Relaxed surfaces of Cs2NdP5O15 (Cc)

Miller indices refer to the conventional cell with roughly a = 8.8 Å, b = 11.9 Å, c = 13.4 Å, beta = 89.8°. A slab's termination, or an adsorbate's site, needn't be the most stable one. Unless it was free, the lattice is the bulk crystal's, which may come from another functional.

A (11-1) slab (8 Cs, 4 Nd, 60 O and 20 P atoms), relaxed in r2SCAN with the first 34 atoms held:
92
Lattice="7.3906 0 0 2.2033 15.1123 0 0 0 29.2801" pbc="T T F"
O 2.91 5.015 12.355
O 4.807 11.951 12.38
O 7.298 12.431 12.62
Nd 7.74 5.507 12.71
O 6.354 10.053 12.681
O 1.462 9.638 12.832
O 1.044 1.432 12.886
O 3.868 2.017 12.954
O 8.713 14.882 12.969
P 6.193 11.568 13.128
Cs 4.007 8.132 13.163
P 0.25 0.361 13.753
O 1.682 6.559 14.414
O 3.427 14.57 14.384
O 6.197 6.441 14.515
Cs 2.368 11.888 14.505
O 7.605 3.75 14.567
O 5.888 11.55 14.592
Cs 6.255 14.813 14.812
O 6.958 1.31 14.866
Cs 3.998 4.001 15.128
P 7.39 2.682 15.584
P 6.246 7.189 15.805
O 5.819 8.623 15.819
P 1.737 6.781 15.895
O 2.456 8.211 16.101
O 1.445 2.35 16.233
O 7.679 7.083 16.478
O 6.384 2.882 16.666
O 2.378 5.763 16.74
O 5.367 6.342 16.823
O 7.488 12.794 16.783
O 3.442 10.319 16.891
O 4.629 12.821 16.942
Cs 6.101 7.798 7.306
O 4.085 9.874 7.945
O 7.873 9.924 8.14
O 3.199 6.87 8.302
P 3.798 9.87 9.373
P 8.229 10.515 9.432
O 8.03 11.974 9.688
P 3.196 7.029 9.759
O 2.363 10.207 9.859
O 4.086 8.465 10.093
O 4.663 10.938 10.171
O 4.256 5.934 10.382
O 5.643 13.285 10.422
O 7.439 0.952 10.601
O 1.999 7.054 10.635
O 7.523 9.639 10.587
O 4.628 0.927 10.771
O 4.231 3.441 10.837
O 3.111 12.913 10.846
Nd 8.095 14.009 10.848
O 2.352 1.853 10.863
P 4.517 12.424 10.856
P 0.845 1.952 11.358
P 3.833 1.984 11.463
O 7.826 3.389 11.459
P 4.174 4.863 11.568
P 7.63 9.203 12.11
O 7.165 7.78 12.203
O 5.454 5.034 12.336
Nd 5.957 10.807 17.016
O 2.33 13.724 17.143
O 2.029 0.164 17.182
P 2.339 9.374 17.191
O 8.325 9.857 17.291
P 1.782 1.629 17.653
P 8.244 13.655 17.729
P 3.819 13.78 17.744
O 7.738 15.106 17.79
O 3.116 2.195 18.096
P 5.442 5.914 18.381
Nd 5.498 2.092 18.517
O 5.002 4.465 18.514
O 0.62 1.837 18.59
O 2.663 8.596 18.575
O 5.196 9.035 18.642
O 6.73 6.254 19.021
O 4.229 6.733 19.029
O 6.461 11.481 19.241
O 8.414 13.103 19.156
O 3.819 13.84 19.207
P 4.075 8.335 19.325
Cs 1.884 4.897 19.392
P 7.292 12.359 20.205
Cs 7.612 8.85 20.498
O 3.826 8.507 20.77
O 6.527 13.463 20.844
O 8.212 11.537 21.068
Cs 3.839 11.868 21.217

A (010) slab (8 Cs, 4 Nd, 60 O and 20 P atoms), relaxed in r2SCAN with the first 34 atoms held:
92
Lattice="8.733 0 0 -0.0467 13.3494 0 0 0 27.6714" pbc="T T F"
O 5.523 1.466 12.037
O 4.442 12.565 12.238
O 1.273 12.607 12.262
P 5.771 3.014 12.39
Cs -0.014 6.693 12.434
P 8.71 3.038 12.504
O 0.327 1.49 12.561
P 3.549 7.099 12.601
O 2.764 8.372 12.646
Nd 2.838 10.837 12.716
P 5.493 0.105 12.906
O 2.883 5.834 13.027
O 7.214 3.025 13.126
O 6.812 12.952 13.112
O 4.77 3.481 13.391
O 4.915 7.32 13.376
O 0.847 3.708 13.519
O 0.824 10.383 14.153
O 4.939 0.646 14.295
O 4.746 10.155 14.281
O 7.19 9.7 14.546
O 6.835 6.278 14.559
O 2.86 12.508 14.644
P 5.469 6.78 14.765
O 2.788 1.697 15.026
Nd 2.861 4.162 14.955
P 3.572 0.424 15.07
O 0.303 8.164 15.111
Cs 0.009 0.019 15.238
P 8.687 9.713 15.168
P 5.748 9.689 15.281
O 1.296 5.932 15.409
O 4.466 5.89 15.433
O 5.5 8.141 15.634
O 2.021 6.15 7.002
O 0.697 8.254 7.914
P 1.091 6.637 8.009
O 1.074 1.086 8.181
O 8.626 5.821 8.386
O 7.456 13.177 8.365
O 5.021 10.551 8.484
O 2.885 9.234 8.611
Cs 4.478 0.066 8.74
P 8.453 0.901 8.777
O 7.693 2.272 8.892
O 4.963 5.649 9.046
Cs 2.517 3.566 9.195
P 1.573 8.623 9.204
O 5.056 8.184 9.27
P 4.305 9.601 9.339
Nd 7.133 4.372 9.399
O 1.839 7.061 9.458
P 5.213 6.777 10.01
O 0.973 9.392 10.294
O 0.019 0.402 10.397
O 6.583 6.669 10.599
Cs 7.294 11.12 10.696
O 3.997 9.986 10.754
O 2.352 1.265 11.009
O 5.773 3.706 11.073
O 8.665 3.679 11.143
O 4.07 6.854 11.1
P 1.145 0.553 11.485
P 1.121 7.228 16.186
O 8.642 10.354 16.529
O 4.093 0.18 16.572
O 5.75 10.381 16.598
O 2.329 7.94 16.663
O 4.021 3.311 16.918
Cs 7.317 4.445 16.975
O 6.559 13.344 17.073
O -0.004 7.076 17.275
O 0.996 2.717 17.377
P 5.237 0.103 17.661
O 1.862 0.386 18.214
P 4.328 2.927 18.332
Nd 7.11 11.047 18.272
O 5.08 1.51 18.401
P 1.596 1.948 18.468
Cs 2.494 10.241 18.477
O 4.94 12.324 18.625
O 7.67 8.946 18.78
Cs 4.454 6.741 18.932
P 8.43 7.576 18.894
O 2.908 2.56 19.061
O 5.045 3.876 19.187
O 7.48 6.503 19.306
O 8.603 12.495 19.286
O 1.05 7.761 19.491
P 1.068 13.312 19.663
O 0.72 1.579 19.757
O 1.997 12.825 20.669

A (110) slab (8 Cs, 4 Nd, 60 O and 20 P atoms), relaxed in r2SCAN with the first 49 atoms held:
92
Lattice="7.3906 0 0 -0.0276 13.3494 0 0 0 32.1054" pbc="T T F"
O 6.099 7.859 12.489
P 1.114 0.414 12.6
O 3.177 3.47 12.583
O 3.275 7.31 12.703
P 4.576 3.003 12.799
P 3.995 0.094 12.87
O 2.445 10.144 13.109
O 2.547 0.634 13.246
Cs 6.229 10.628 13.489
O 1.35 5.878 13.551
O 0.235 0.139 13.896
P 2.481 6.766 13.969
O 4.608 12.938 14.093
O 4.835 3.01 14.397
O 7.326 3.546 14.385
O 1.798 8.125 14.511
P 2.23 9.673 14.507
O 3.455 6.261 14.948
P 6.221 3.02 15.237
Cs 6.283 6.676 15.213
O 3.675 9.682 15.236
O 1.224 10.355 15.37
P 0.258 0.477 15.469
O 6.381 1.471 15.548
O 1.49 1.174 15.874
O 7.181 12.586 16.167
Cs 2.396 3.945 16.306
O 5.916 3.687 16.54
P 4.058 9.691 16.811
O 5.391 10.36 16.915
Cs 4.007 13.346 16.87
O 4.31 8.141 17.055
O 0.363 8.348 17.584
O 2.91 10.212 17.608
O 2.363 6.803 17.74
Nd 0.349 10.812 17.692
O 0.125 5.808 17.899
O 4.656 5.906 18.026
P 0.862 7.073 18.187
P 3.855 7.144 18.237
O 1.682 12.538 18.709
O 6.197 12.48 18.854
O 5.846 1.669 18.991
Nd 5.947 4.134 19.015
O 3.47 3.669 19.148
O 2.484 1.436 19.431
O 3.868 7.839 19.535
P 6.274 0.394 19.646
O 0.946 3.451 19.629
O 6.287 10.041 8.357
P 6.333 9.729 9.825
O 6.471 8.117 9.976
O 2.654 8.341 10.549
O 5.03 10.144 10.511
O 0.221 10.272 10.464
O 4.599 6.717 10.727
O 2.299 5.795 10.896
Nd 2.555 10.689 10.891
O 6.916 5.911 11.05
P 3.102 7.024 11.117
P 6.093 7.151 11.177
O 3.885 12.524 11.688
O 1.078 12.515 11.787
O 0.7 1.712 11.985
O 5.72 3.693 12.149
Nd 0.76 4.175 12.051
O 4.711 1.451 12.403
P 2.349 2.977 19.83
O 1.047 7.24 19.781
P 1.768 0.073 19.91
O 0.16 10.215 20.077
O 0.318 0.603 20.31
Cs 4.224 10.658 20.488
O 6.468 5.875 20.674
O 5.381 0.156 20.948
P 0.201 6.788 21.049
O 2.394 12.903 21.127
O 5.177 3.415 21.329
O 2.639 2.978 21.414
P 0.398 9.597 21.427
O 6.912 8.203 21.482
O 1.126 6.362 22.125
P 4.049 3.032 22.238
Cs 3.995 6.704 22.271
P 5.321 0.362 22.558
O 4.163 1.508 22.687
O 0.2 10.346 22.695
O 6.604 0.922 23.059
Cs 0.257 3.681 23.144
O 4.701 12.485 23.135
O 3.777 3.882 23.423
Cs 1.683 12.725 23.836

A (100) slab (12 Cs, 6 Nd, 90 O and 30 P atoms), relaxed in r2SCAN with the first 56 atoms held:
138
Lattice="11.9254 0 0 0 13.3495 0 0 0 29.644" pbc="T T F"
O 10.735 1.688 12.556
O 6.673 3.015 12.621
Nd 10.806 4.152 12.639
O 1.19 8.362 12.556
O 5.253 9.69 12.621
Nd 1.12 10.827 12.639
Cs 3.578 3.955 12.721
O 0.808 5.823 12.667
Cs 8.347 10.63 12.721
O 11.117 12.498 12.667
P 10.691 0.412 13.336
P 1.235 7.087 13.336
O 9.216 0.139 13.862
O 2.71 6.814 13.862
Cs 4.561 0.003 14.139
P 7.295 3.023 14.117
O 8.69 3.547 14.083
Cs 7.365 6.678 14.139
P 4.631 9.697 14.117
O 3.235 10.221 14.083
O 10.328 5.875 14.249
O 1.597 12.55 14.249
O 7.238 1.473 14.461
O 0.445 3.464 14.545
O 4.688 8.148 14.461
O 11.48 10.139 14.545
O 11.466 0.629 14.704
O 0.459 7.303 14.704
O 6.28 3.69 14.989
O 5.646 10.365 14.989
P 8.305 0.476 15.145
P 3.621 7.151 15.145
P 0.93 0.086 15.256
O 1.799 1.447 15.291
P 10.996 6.761 15.256
O 10.127 8.121 15.291
O 4.389 5.912 15.447
O 7.536 12.587 15.447
P 1.445 2.994 15.545
P 10.48 9.668 15.545
O 2.766 3.677 15.648
O 9.16 10.352 15.648
O 9.061 1.171 16.201
O 2.865 7.846 16.201
O 11.202 6.254 16.62
O 0.723 12.928 16.62
O 4.773 1.672 16.923
O 7.153 8.347 16.923
O 0.71 3 16.987
Nd 4.843 4.137 17.005
O 6.771 5.808 17.033
O 11.216 9.675 16.987
Nd 7.082 10.812 17.005
O 5.154 12.483 17.033
Cs 9.541 3.94 17.087
Cs 2.384 10.615 17.087
O 4.791 1.653 8.104
O 7.134 8.327 8.104
O 6.428 5.831 8.16
O 5.497 12.505 8.16
O 0.539 3.369 8.558
O 11.386 10.044 8.558
P 4.851 0.333 8.834
Nd 4.841 3.972 8.772
P 7.074 7.007 8.834
Nd 7.084 10.647 8.772
O 8.487 6.584 9.393
O 3.438 13.259 9.393
O 2.821 3.554 9.637
Cs 1.042 6.543 9.586
O 9.104 10.229 9.637
Cs 10.883 13.217 9.586
O 1.502 1.423 9.828
P 1.34 3.071 9.766
O 10.423 8.098 9.828
P 10.585 9.746 9.766
O 4.2 5.915 9.946
O 7.725 12.589 9.946
O 5.653 0.672 10.178
O 6.449 3.467 10.241
O 6.272 7.347 10.178
O 5.476 10.141 10.241
P 2.47 0.446 10.628
P 9.455 7.121 10.628
P 6.961 0.138 10.881
P 4.965 6.812 10.881
O 7.841 1.485 10.959
O 10.296 5.949 11.025
O 4.085 8.16 10.959
O 1.63 12.623 11.025
O 0.74 3.501 11.096
O 11.186 10.176 11.096
P 7.486 3.013 11.231
P 4.439 9.688 11.231
O 8.759 3.745 11.318
O 3.167 10.419 11.318
O 3.293 1.144 11.64
O 8.633 7.818 11.64
O 5.278 6.302 12.222
O 6.647 12.976 12.222
P 4.692 0.397 17.68
P 7.233 7.071 17.68
O 3.319 0.092 18.317
O 2.92 3.403 18.328
O 8.606 6.767 18.317
O 9.006 10.078 18.328
P 1.469 3.03 18.451
P 10.457 9.705 18.451
O 6.478 3.215 18.589
O 4.272 5.868 18.579
Cs 1.24 6.672 18.646
O 5.447 9.89 18.589
O 7.653 12.542 18.579
Cs 10.686 13.347 18.646
O 1.333 1.484 18.812
O 10.593 8.159 18.812
O 5.637 0.71 19.097
O 6.288 7.385 19.097
O 0.633 3.829 19.366
O 11.293 10.503 19.366
P 2.317 0.456 19.594
P 9.609 7.131 19.594
P 4.921 6.547 19.724
P 7.005 13.221 19.724
P 6.353 2.31 19.753
O 10.39 5.912 19.831
P 5.572 8.984 19.753
O 1.535 12.586 19.831
O 7.649 1.365 19.929
O 4.277 8.04 19.929
O 3.099 1.179 20.612
O 8.827 7.854 20.612
O 5.7 2.65 21.002
O 5.187 5.876 20.989
O 6.226 9.324 21.002
O 6.739 12.551 20.989
Cs 3.077 3.755 21.736
Cs 8.848 10.43 21.736
